Relaxed crystal structures

TlSrAl3O6 (P-43m), relaxed in r2SCAN:
{"group": "P-43m", "cell": {"a": 9.449}, "sites": [["Tl", "4e", 0.1855, 0.1855, 0.1855], ["Sr", "4e", 0.7233, 0.7233, 0.7233], ["Al", "12h", 0.2507, 0.5, 0], ["O", "12i", 0.1568, 0.1568, 0.4703], ["O", "12i", 0.6519, 0.6519, 0.9596]]}

TlBaAl3O6 (P-43m), relaxed in r2SCAN:
{"group": "P-43m", "cell": {"a": 9.558}, "sites": [["Tl", "4e", 0.1901, 0.1901, 0.1901], ["Ba", "4e", 0.7136, 0.7136, 0.7136], ["Al", "12h", 0.2501, 0.5, 0], ["O", "12i", 0.156, 0.156, 0.4781], ["O", "12i", 0.6514, 0.6514, 0.9702]]}

Pb2LaAl3O8 (Pn-3m), relaxed in r2SCAN:
{"group": "Pn-3m", "origin": 1, "cell": {"a": 9.594}, "sites": [["Pb", "8e", 0.1324, 0.1324, 0.1324], ["La", "4c", 0.75, 0.75, 0.75], ["Al", "12f", 0.25, 0, 0.5], ["O", "24k", 0.1549, 0.1549, 0.5119], ["O", "8e", 0.8927, 0.8927, 0.8927]]}

Ba4HgAl6O14 (I-42m), relaxed in r2SCAN:
{"group": "I-42m", "cell": {"a": 9.409, "c": 10.023}, "sites": [["Ba", "8i", 0.2046, 0.2046, 0.2225], ["Hg", "2a", 0, 0, 0], ["Al", "4d", 0, 0.5, 0.25], ["Al", "8g", 0.2535, 0, 0.5], ["O", "8i", 0.1609, 0.1609, 0.4848], ["O", "16j", 0.4845, 0.152, 0.1512], ["O", "4e", 0, 0, 0.1943]]}

Sr4HgAl6O14 (I-42m), relaxed in r2SCAN:
{"group": "I-42m", "cell": {"a": 9.077, "c": 10.064}, "sites": [["Sr", "8i", 0.1957, 0.1957, 0.2282], ["Hg", "2a", 0, 0, 0], ["Al", "4d", 0, 0.5, 0.25], ["Al", "8g", 0.2569, 0, 0.5], ["O", "8i", 0.164, 0.164, 0.4672], ["O", "16j", 0.4644, 0.154, 0.1524], ["O", "4e", 0, 0, 0.1935]]}

Sr4HgAl6O14 (P42/mnm), relaxed in r2SCAN:
{"group": "P4_2/mnm", "cell": {"a": 9.607, "c": 9.206}, "sites": [["Sr", "8j", 0.2375, 0.2375, 0.221], ["Hg", "2a", 0, 0, 0], ["Al", "4d", 0, 0.5, 0.25], ["Al", "8i", 0.2532, 0.5075, 0], ["O", "4f", 0.1434, 0.1434, 0], ["O", "4g", 0.3264, 0.6736, 0], ["O", "4f", 0.3645, 0.3645, 0], ["O", "16k", 0.0062, 0.6616, 0.3376]]}

SrPbAl4O8 (Pmn21), relaxed in r2SCAN:
{"group": "Pmn2_1", "cell": {"a": 8.528, "b": 9.003, "c": 5.101}, "sites": [["Pb", "2a", 0, 0.7667, 0], ["Sr", "2a", 0, 0.262, 0.4671], ["Al", "4b", 0.192, 0.9254, 0.4572], ["Al", "4b", 0.198, 0.4205, 0.9501], ["O", "4b", 0.2335, 0.7511, 0.3278], ["O", "2a", 0, 0.9644, 0.3486], ["O", "2a", 0, 0.4151, 0.8636], ["O", "4b", 0.1982, 0.9347, 0.8008], ["O", "4b", 0.2088, 0.4306, 0.2932]]}

BaPbAl4O8 (Pm), relaxed in r2SCAN:
{"group": "Pm", "cell": {"a": 5.211, "b": 8.637, "c": 9.007, "beta": 89.48}, "sites": [["Ba", "1a", 0, 0, 0], ["Ba", "1b", 0.5036, 0.5, 0.5021], ["Pb", "1a", 0.5166, 0, 0.4628], ["Pb", "1b", 0.9567, 0.5, 0.977], ["Al", "2c", 0.5051, 0.308, 0.1587], ["Al", "2c", 0.4949, 0.1923, 0.8264], ["Al", "2c", 0.9803, 0.3014, 0.6639], ["Al", "2c", 0.0151, 0.1972, 0.3265], ["O", "1a", 0.0886, 0, 0.3592], ["O", "1a", 0.5282, 0, 0.8846], ["O", "1b", 0.9513, 0.5, 0.7111], ["O", "1b", 0.555, 0.5, 0.214], ["O", "2c", 0.1079, 0.299, 0.4837], ["O", "2c", 0.1666, 0.2218, 0.8031], ["O", "2c", 0.1844, 0.2504, 0.1663], ["O", "2c", 0.6307, 0.2983, 0.9758], ["O", "2c", 0.6637, 0.2331, 0.6618], ["O", "2c", 0.6818, 0.1965, 0.2891]]}

TlPbAl3SiO8 (Pc), relaxed in r2SCAN:
{"group": "Pn", "cell": {"a": 8.587, "b": 9.23, "c": 5.122, "beta": 89.75}, "sites": [["Pb", "2a", 0.25, 0.7808, 0], ["Tl", "2a", 0.2602, 0.2531, 0.469], ["Al", "2a", 0.0655, 0.9231, 0.4692], ["Al", "2a", 0.4516, 0.9214, 0.4722], ["Si", "2a", 0.0629, 0.4139, 0.9604], ["Al", "2a", 0.4503, 0.4199, 0.958], ["O", "2a", 0.0229, 0.748, 0.3642], ["O", "2a", 0.999, 0.2552, 0.8714], ["O", "2a", 0.26, 0.9374, 0.3504], ["O", "2a", 0.249, 0.4166, 0.9084], ["O", "2a", 0.0664, 0.9477, 0.8105], ["O", "2a", 0.4529, 0.9437, 0.8119], ["O", "2a", 0.0283, 0.4401, 0.268], ["O", "2a", 0.482, 0.4597, 0.2878]]}

BaPbAl4O8 (P21), relaxed in r2SCAN:
{"group": "P2_1", "cell": {"a": 8.579, "b": 9.034, "c": 5.237, "beta": 92.49}, "sites": [["Ba", "2a", 0.4979, 0, 0.2579], ["Pb", "2a", 0.0103, 0.9762, 0.2219], ["Al", "2a", 0.1882, 0.8307, 0.7038], ["Al", "2a", 0.8003, 0.8352, 0.7386], ["Al", "2a", 0.7054, 0.6662, 0.2327], ["Al", "2a", 0.6856, 0.17, 0.8088], ["O", "2a", 0.2718, 0.1822, 0.434], ["O", "2a", 0.7457, 0.3112, 0.6064], ["O", "2a", 0.3124, 0.4925, 0.3206], ["O", "2a", 0.2678, 0.9837, 0.8671], ["O", "2a", 0.1793, 0.2975, 0.9274], ["O", "2a", 0.215, 0.6697, 0.8885], ["O", "2a", 0.4885, 0.2101, 0.8654], ["O", "2a", 0.9895, 0.8751, 0.6411]]}

BaPbAl4O8 (Ama2), relaxed in r2SCAN:
{"group": "Ama2", "cell": {"a": 17.22, "b": 5.306, "c": 8.983}, "sites": [["Ba", "4a", 0, 0, 0.985], ["Pb", "4b", 0.25, 0.0598, 0.9753], ["Al", "8c", 0.0974, 0.5053, 0.8353], ["Al", "8c", 0.1527, 1.0237, 0.6659], ["O", "4a", 0, 0, 0.3963], ["O", "4b", 0.25, 0.0769, 0.7198], ["O", "8c", 0.1177, 0.8213, 0.8028], ["O", "8c", 0.1519, 0.3815, 0.9869], ["O", "8c", 0.105, 0.8132, 0.1776]]}
